Relaxed structures: Ag2MnGeS4

In Ag2MnGeS4, one S atom in 16 was replaced by P or As. All runs used one cell of 32 atoms, in which the atoms and the lattice relaxed.

P substituting for S in Ag2MnGeS4 (I-4), 1 in 16, spin-polarized, relaxed in r2SCAN:
32
Lattice="5.7253 -5.6863 -0.0543 5.7585 5.7191 0.0247 -5.7705 0.0591 10.7594" pbc="T T T"
Mn 2.874 -2.826 -0.008
S 4.394 -4.07 1.375
S 1.339 -1.604 1.382
S 7.088 -1.643 1.358
S 4.405 1.62 1.423
Ag 8.571 0.02 2.627
Ge 5.748 -2.858 2.669
Ag 2.867 -0.012 2.704
Ge 5.755 2.872 2.688
S 4.535 -1.511 3.974
S 1.245 1.48 4.044
S 7.003 1.543 3.971
S 4.505 4.213 3.972
Ag 2.799 -2.683 5.411
Mn -0.081 0.013 5.367
Mn 5.712 0.066 5.362
Ag 2.873 2.898 5.393
P 1.431 -1.198 6.697
S -1.535 1.284 6.751
S 4.221 1.279 6.794
S 1.522 4.522 6.8
Ag -0.03 -2.711 7.954
Ge 2.806 0.043 8.033
Ge -2.903 0.059 8.042
Ag -0.04 2.899 8.122
S 1.595 -4.255 9.26
S 4.087 -1.255 9.352
S -1.659 -1.24 9.356
S 1.657 1.442 9.373
Ag -0.032 -5.587 10.668
Ag 0.007 0.11 10.733
Mn -2.873 2.9 10.765

P substituting for S in Ag2MnGeS4 (I-4), 1 in 16, spin-polarized, relaxed in PBEsol:
32
Lattice="5.5819 -5.5594 -0.0573 5.6292 5.6066 0.0113 -5.6488 0.0407 10.7487" pbc="T T T"
Mn 2.796 -2.769 -0.011
Ag 5.649 0.043 -0.02
S 4.257 -4.003 1.339
S 6.967 -1.576 1.344
S 1.342 -1.541 1.36
S 4.269 1.577 1.38
Ag 8.404 0.033 2.624
Ge 5.611 -2.794 2.666
Ag 2.816 0.004 2.683
Ge 5.628 2.819 2.669
S 4.389 -1.452 3.993
S 6.851 1.466 3.973
S 4.385 4.15 4.007
S 1.238 1.392 4.071
Mn -0.118 0.039 5.344
Mn 5.557 0.067 5.343
Ag 2.727 -2.684 5.386
Ag 2.803 2.818 5.381
P 1.319 -1.173 6.594
S 1.46 4.407 6.748
S -1.446 1.27 6.753
S 4.158 1.278 6.765
Ag -0.04 -2.631 7.966
Ge -2.844 0.047 8.049
Ge 2.694 0.047 7.977
Ag -0.026 2.876 8.104
S 1.502 -4.147 9.28
S 3.962 -1.259 9.326
S -1.615 -1.266 9.387
S 1.571 1.436 9.373
Ag 5.557 0.101 10.653
Mn -2.826 2.829 10.734

P substituting for S in Ag2MnGeS4 (I-4), 1 in 16, spin-polarized, relaxed in r2SCAN+rVV10:
32
Lattice="5.701 -5.6537 -0.0688 5.7372 5.6895 0.0242 -5.7618 0.0709 10.6969" pbc="T T T"
Mn 2.865 -2.808 -0.008
S 7.064 -1.637 1.331
S 4.372 -4.059 1.359
S 1.329 -1.589 1.361
S 4.385 1.597 1.413
Ge 5.728 -2.846 2.643
Ag 8.521 0.022 2.595
Ag 2.846 -0.018 2.683
Ge 5.731 2.858 2.666
S 4.519 -1.497 3.938
S 6.983 1.537 3.946
S 4.478 4.194 3.942
S 1.25 1.464 4.03
Mn -0.1 0.019 5.328
Mn 5.68 0.076 5.32
Ag 2.786 -2.652 5.362
Ag 2.856 2.899 5.36
P 1.411 -1.185 6.642
S -1.537 1.288 6.706
S 4.203 1.289 6.746
S 1.504 4.496 6.762
Ag -0.06 -2.665 7.905
Ge -2.907 0.07 7.994
Ge 2.783 0.057 7.972
Ag -0.062 2.893 8.073
S 1.565 -4.208 9.184
S -1.661 -1.215 9.314
S 4.062 -1.237 9.288
S 1.641 1.457 9.31
Ag -0.046 -5.531 10.581
Ag 0.007 0.134 10.662
Mn -2.872 2.888 10.701

As substituting for S in Ag2MnGeS4 (I-4), 1 in 16, spin-polarized, relaxed in r2SCAN:
32
Lattice="5.7279 -5.699 -0.0433 5.7681 5.7387 0.0236 -5.7671 0.0442 10.7946" pbc="T T T"
Mn 2.871 -2.83 0.008
S 7.103 -1.624 1.345
S 4.404 -4.06 1.388
S 1.334 -1.608 1.398
S 4.406 1.631 1.432
Ag 8.599 0.03 2.627
Ge 5.767 -2.834 2.664
Ag 2.861 -0.005 2.717
Ge 5.76 2.881 2.695
S 4.552 -1.491 3.973
S 1.246 1.512 4.035
S 7.003 1.536 3.969
S 4.495 4.213 3.977
Mn -0.146 0.072 5.318
Ag 2.894 -2.791 5.358
Mn 5.735 0.064 5.387
Ag 2.881 2.891 5.423
As 1.368 -1.298 6.693
S -1.502 1.289 6.824
S 4.219 1.257 6.808
S 1.55 4.543 6.823
Ag -0.122 -2.834 8.133
Ge -2.889 0.048 8.084
Ge 2.811 0.021 8.062
Ag 0.004 2.93 8.177
S 1.625 -4.286 9.332
S -1.658 -1.241 9.426
S 4.111 -1.25 9.397
S 1.685 1.445 9.406
Ag -0.025 -5.608 10.727
Ag 0.027 0.132 10.769
Mn -2.843 2.911 10.795

As substituting for S in Ag2MnGeS4 (I-4), 1 in 16, spin-polarized, relaxed in PBEsol:
32
Lattice="5.5598 -5.5775 -0.0453 5.6268 5.6447 -0.0125 -5.6475 -0.0028 10.7916" pbc="T T T"
Mn 2.779 -2.781 -0.008
Ag 5.663 0.06 -0.018
S 4.264 -3.99 1.336
S 1.337 -1.556 1.384
S 6.989 -1.529 1.36
S 4.256 1.6 1.358
Ge 5.618 -2.762 2.652
Ag 2.816 0.026 2.677
Ag 8.472 0.08 2.661
Ge 5.62 2.829 2.651
S 4.367 -1.449 3.985
S 1.219 1.41 4.04
S 6.811 1.448 3.957
S 4.366 4.123 4.022
Ag 2.818 -2.843 5.327
Mn -0.237 0.114 5.277
Mn 5.528 0.06 5.356
Ag 2.784 2.776 5.407
As 1.218 -1.29 6.541
S 1.484 4.435 6.738
S 4.134 1.248 6.797
S -1.404 1.269 6.854
Ge 2.645 0.017 7.981
Ag -0.13 -2.745 8.124
Ge -2.837 0.022 8.1
Ag 0.031 2.949 8.154
S 3.917 -1.276 9.349
S 1.483 -4.216 9.363
S 1.553 1.421 9.397
S -1.636 -1.289 9.469
Mn 2.732 -2.753 10.71
Ag 5.525 0.046 10.693

As substituting for S in Ag2MnGeS4 (I-4), 1 in 16, spin-polarized, relaxed in r2SCAN+rVV10:
32
Lattice="5.6967 -5.6689 -0.0486 5.7402 5.7119 0.0214 -5.7446 0.0455 10.7371" pbc="T T T"
Mn 2.856 -2.815 0.006
S 7.065 -1.612 1.323
S 4.376 -4.045 1.376
S 1.324 -1.594 1.382
S 4.377 1.615 1.427
Ge 5.739 -2.819 2.645
Ag 8.552 0.027 2.597
Ag 2.84 -0.012 2.7
Ge 5.731 2.868 2.678
S 6.977 1.526 3.944
S 4.526 -1.48 3.951
S 1.248 1.501 4.017
S 4.467 4.197 3.956
Ag 2.877 -2.779 5.319
Mn -0.156 0.081 5.285
Mn 5.703 0.07 5.352
Ag 2.868 2.88 5.393
As 1.34 -1.301 6.646
S -1.489 1.294 6.792
S 4.196 1.254 6.766
S 1.542 4.519 6.78
Ge 2.782 0.018 8.005
Ge -2.877 0.051 8.042
Ag -0.141 -2.82 8.101
Ag 0.003 2.932 8.131
S 1.606 -4.258 9.279
S 4.084 -1.241 9.341
S 1.669 1.447 9.348
S -1.648 -1.229 9.387
Ag -0.037 -5.571 10.658
Ag 0.026 0.149 10.709
Mn -2.831 2.895 10.737
